Relaxed structures from a DFT study of interstitial O at the coincidence interface of RuAl(110) with Ti-terminated TiN(111)

They can include metastable forms and reference structures, such as a clean host or a free molecule. Learned potentials proposed many of the starting structures, and made any amorphous part.

A slab (Al78N63ORu78Ti84, net moment 16.2 μB), relaxed in r2SCAN with the first 68 atoms held:
304
Lattice="-2.9827 8.4365 0 -17.8964 -4.2182 0 0 0 33.09" pbc="T T F"
N -14.542 -3.151 12.512
N -12.57 -0.913 12.497
N -15.535 -0.338 12.491
N -18.515 0.248 12.505
N -10.617 1.309 12.548
N -13.598 1.882 12.526
N -16.556 2.457 12.535
N -11.647 4.104 12.512
N -14.607 4.693 12.485
N -3.623 5.074 12.537
N -17.485 -2.55 12.551
N -9.612 -1.518 12.564
N -4.587 0.071 12.612
N -7.617 0.705 12.587
N -2.596 2.283 12.603
N -5.631 2.909 12.602
N -19.497 3.048 12.554
N -8.658 3.514 12.564
N -6.622 5.694 12.595
N -9.627 6.313 12.62
N -4.571 7.875 12.579
Ti -11.995 2.434 13.645
Ti -12.896 -2.577 13.671
Ti -15.791 -1.997 13.681
Ti -18.78 -1.41 13.663
Ti -7.98 -0.923 13.706
Ti -10.929 -0.317 13.71
Ti -13.887 0.222 13.735
Ti -16.855 0.752 13.744
Ti -19.837 1.321 13.712
Ti -8.972 1.828 13.741
Ti -14.958 3.036 13.662
Ti -3.946 3.429 13.73
Ti -17.883 3.623 13.701
Ti -20.792 4.231 13.72
Ti -12.997 5.222 13.688
Ti -4.922 6.165 13.694
Ti -7.95 6.827 13.738
Ti -2.849 0.608 13.771
Ti -5.904 1.201 13.764
Ti -7.011 4.033 13.758
Ti -10.038 4.619 13.76
Ru -15.47 -3.628 15.797
Ru -12.335 0.42 15.821
Ru -9.36 0.365 15.821
Ru -15.378 0.53 15.838
Ru -18.414 0.641 15.845
Ru -15.34 4.634 15.788
Ru -6.486 0.363 15.936
Ru -0.652 0.641 15.897
Ru -12.19 4.625 15.875
Ru -6.302 4.822 15.922
Ru -3.452 4.836 15.864
Al -13.932 -1.593 16.047
Ru -3.638 0.549 16
Ru -9.165 4.659 15.965
Al -10.859 -1.746 16.077
Al -17.003 -1.483 16.068
Al -13.752 2.548 16.07
Al -10.732 2.527 16.069
Al -7.798 2.546 16.138
Al -16.845 2.63 16.089
Al -2.088 2.718 16.123
Al -19.919 2.755 16.115
Al -7.808 -1.767 16.24
Al -4.996 2.647 16.172
Al -4.99 6.977 16.248
Al -7.888 6.814 16.363
Ti -17.89 -4.203 6.53
Ti -12.9 -2.586 6.501
Ti -15.892 -1.993 6.508
Ti -18.882 -1.392 6.531
Ti -7.923 -0.965 6.541
Ti -10.908 -0.364 6.515
Ti -13.898 0.226 6.502
Ti -16.889 0.818 6.508
Ti -19.877 1.419 6.528
Ti -8.919 1.845 6.538
Ti -11.901 2.445 6.516
Ti -14.89 3.04 6.504
Ti -17.882 3.633 6.511
Ti -9.914 4.658 6.541
Ti -12.895 5.257 6.517
Ti -4.961 6.248 6.55
Ti -2.974 0.623 6.551
Ti -5.945 1.236 6.555
Ti -3.969 3.437 6.551
Ti -6.941 4.049 6.556
Ti -7.932 6.863 6.556
N -16.224 -3.674 7.629
N -11.242 -2.048 7.623
N -14.23 -1.455 7.616
N -17.218 -0.861 7.63
N -9.254 0.165 7.648
N -12.239 0.762 7.623
N -15.228 1.354 7.615
N -18.214 1.952 7.63
N -10.25 2.979 7.647
N -13.235 3.574 7.622
N -16.222 4.166 7.616
N -11.243 5.792 7.648
N -6.276 -0.438 7.674
N -1.311 1.149 7.657
N -4.291 1.76 7.676
N -7.271 2.373 7.672
N -2.307 3.96 7.653
N -5.289 4.572 7.675
N -8.266 5.185 7.672
N -3.3 6.775 7.656
N -6.281 7.387 7.677
Ti -14.565 -3.139 8.823
Ti -17.542 -2.546 8.846
Ti -9.59 -1.515 8.845
Ti -12.573 -0.921 8.824
Ti -15.559 -0.326 8.828
Ti -18.543 0.272 8.846
Ti -10.586 1.294 8.848
Ti -13.571 1.888 8.825
Ti -16.552 2.481 8.828
Ti -19.532 3.083 8.848
Ti -14.569 4.705 8.827
Ti -4.623 0.086 8.899
Ti -7.605 0.695 8.877
Ti -2.628 2.278 8.875
Ti -5.613 2.891 8.89
Ti -8.599 3.507 8.881
Ti -11.586 4.111 8.85
Ti -3.628 5.094 8.871
Ti -6.613 5.707 8.886
Ti -9.594 6.317 8.874
Ti -4.621 7.908 8.875
N -12.906 -2.599 10.072
N -15.878 -2.01 10.081
N -18.864 -1.41 10.103
N -7.937 -0.978 10.125
N -10.921 -0.377 10.089
N -13.901 0.212 10.071
N -2.961 0.61 10.137
N -16.877 0.803 10.078
N -5.95 1.226 10.148
N -19.859 1.403 10.101
N -8.936 1.835 10.119
N -11.922 2.431 10.083
N -14.906 3.019 10.069
N -3.962 3.416 10.127
N -17.876 3.614 10.081
N -6.954 4.036 10.137
N -20.852 4.217 10.106
N -9.935 4.65 10.119
N -12.913 5.249 10.086
N -4.951 6.236 10.129
N -7.938 6.85 10.146
Ti -16.206 -3.687 11.35
Ti -11.242 -2.051 11.326
Ti -14.215 -1.461 11.313
Ti -17.205 -0.879 11.325
Ti -12.261 0.762 11.334
Ti -15.223 1.345 11.343
Ti -10.279 2.971 11.347
Ti -13.266 3.564 11.31
Ti -16.226 4.158 11.315
Ti -6.28 -0.448 11.389
Ti -9.279 0.17 11.362
Ti -1.287 1.131 11.378
Ti -4.27 1.754 11.418
Ti -18.197 1.917 11.35
Ti -7.277 2.361 11.392
Ti -2.309 3.938 11.36
Ti -5.303 4.562 11.386
Ti -8.296 5.195 11.407
Ti -11.267 5.785 11.373
Ti -3.272 6.752 11.365
Ti -6.266 7.378 11.399
Al -16.867 4.733 18.049
Al -16.898 -3.651 18.089
Ru -15.394 -1.578 18.086
Ru -12.377 -1.641 18.082
Ru -18.388 -1.538 18.133
Al -10.866 0.449 18.07
Al -16.878 0.545 18.073
Al -13.86 0.483 18.06
Ru -15.348 2.604 18.095
Ru -12.338 2.562 18.106
Ru -9.369 2.568 18.144
Ru -18.372 2.664 18.111
Al -13.844 4.674 18.064
Al -1.973 4.785 18.1
Ru -9.386 -1.673 18.152
Al -7.917 0.465 18.153
Al -4.968 0.513 18.224
Al -1.991 0.568 18.173
Ru -6.415 2.605 18.186
Ru -3.459 2.655 18.173
Al -10.843 4.657 18.153
Al -7.855 4.698 18.208
Al -4.912 4.752 18.167
Ru -3.455 6.903 18.183
Ru -9.395 6.784 18.278
Ru -6.41 6.863 18.28
Al -16.862 -1.58 20.225
Al -13.878 -1.604 20.204
Al -10.899 -1.626 20.237
Ru -18.355 0.533 20.218
Ru -15.366 0.511 20.198
Ru -12.377 0.486 20.202
Ru -9.409 0.479 20.24
Ru -0.453 0.54 20.249
Al -16.859 2.626 20.212
Al -13.865 2.599 20.215
Al -10.882 2.592 20.25
Ru -18.352 4.744 20.207
Ru -15.366 4.716 20.196
Ru -12.387 4.693 20.232
Al -7.932 -1.628 20.315
Ru -6.434 0.494 20.289
Ru -3.439 0.527 20.297
Al -19.837 2.643 20.262
Al -7.911 2.599 20.289
Al -4.929 2.623 20.297
Al -1.952 2.642 20.268
Ru -9.393 4.699 20.28
Ru -6.405 4.726 20.29
Ru -3.43 4.749 20.258
Al -4.91 6.855 20.334
Al -7.906 6.832 20.36
Al -16.847 -3.701 22.35
Ru -15.364 -1.599 22.336
Ru -12.391 -1.607 22.341
Al -16.856 0.513 22.318
Al -13.874 0.505 22.312
Al -10.898 0.497 22.339
Ru -15.369 2.617 22.328
Ru -12.386 2.607 22.346
Al -16.86 4.728 22.326
Al -13.888 4.716 22.339
Ru -18.342 -1.593 22.355
Ru -9.417 -1.616 22.38
Al -7.924 0.496 22.375
Al -4.933 0.506 22.391
Al -1.93 0.516 22.386
Ru -18.342 2.627 22.354
Ru -9.404 2.607 22.383
Ru -6.42 2.614 22.404
Ru -3.434 2.621 22.391
Al -10.901 4.713 22.36
Al -7.909 4.722 22.387
Al -4.917 4.732 22.382
Al -1.938 4.733 22.351
Ru -9.411 6.826 22.415
Ru -6.411 6.84 22.424
Ru -3.42 6.845 22.396
Al -16.848 -1.591 24.444
Al -13.878 -1.596 24.442
Ru -18.342 0.508 24.442
Ru -15.362 0.511 24.424
Ru -12.388 0.507 24.433
Al -16.853 2.611 24.442
Al -13.881 2.618 24.431
Ru -15.382 4.721 24.45
Al -10.907 -1.608 24.46
Al -7.922 -1.606 24.493
Ru -9.413 0.502 24.459
Ru -6.423 0.506 24.481
Ru -3.43 0.511 24.483
Ru -0.43 0.517 24.479
Al -19.826 2.615 24.476
Al -10.902 2.614 24.47
Al -7.917 2.613 24.495
Al -4.925 2.615 24.501
Al -1.934 2.616 24.465
Ru -18.342 4.73 24.464
Ru -12.395 4.719 24.452
Ru -9.411 4.719 24.473
Ru -6.417 4.724 24.48
Ru -3.429 4.725 24.469
Al -7.914 6.833 24.51
Al -4.915 6.839 24.5
Ru -18.357 -1.608 26.549
Ru -15.374 -1.623 26.518
Ru -12.377 -1.595 26.542
Al -16.845 0.506 26.489
Al -13.898 0.476 26.501
Al -10.904 0.521 26.539
Ru -18.32 2.634 26.53
Ru -15.341 2.623 26.533
Ru -12.417 2.606 26.549
Al -13.875 4.74 26.544
Al -1.908 4.755 26.525
Ru -9.416 -1.596 26.57
Al -7.923 0.508 26.556
Al -4.921 0.511 26.567
Al -1.942 0.491 26.569
Ru -9.415 2.617 26.576
Ru -6.424 2.614 26.588
Ru -3.404 2.625 26.577
Al -16.777 4.733 26.644
Al -10.917 4.721 26.552
Al -7.919 4.725 26.56
Al -4.926 4.711 26.563
Ru -9.414 6.834 26.587
Ru -6.418 6.826 26.592
Ru -3.437 6.825 26.573
Al -16.921 -3.726 26.656
O -18.337 4.733 27.587
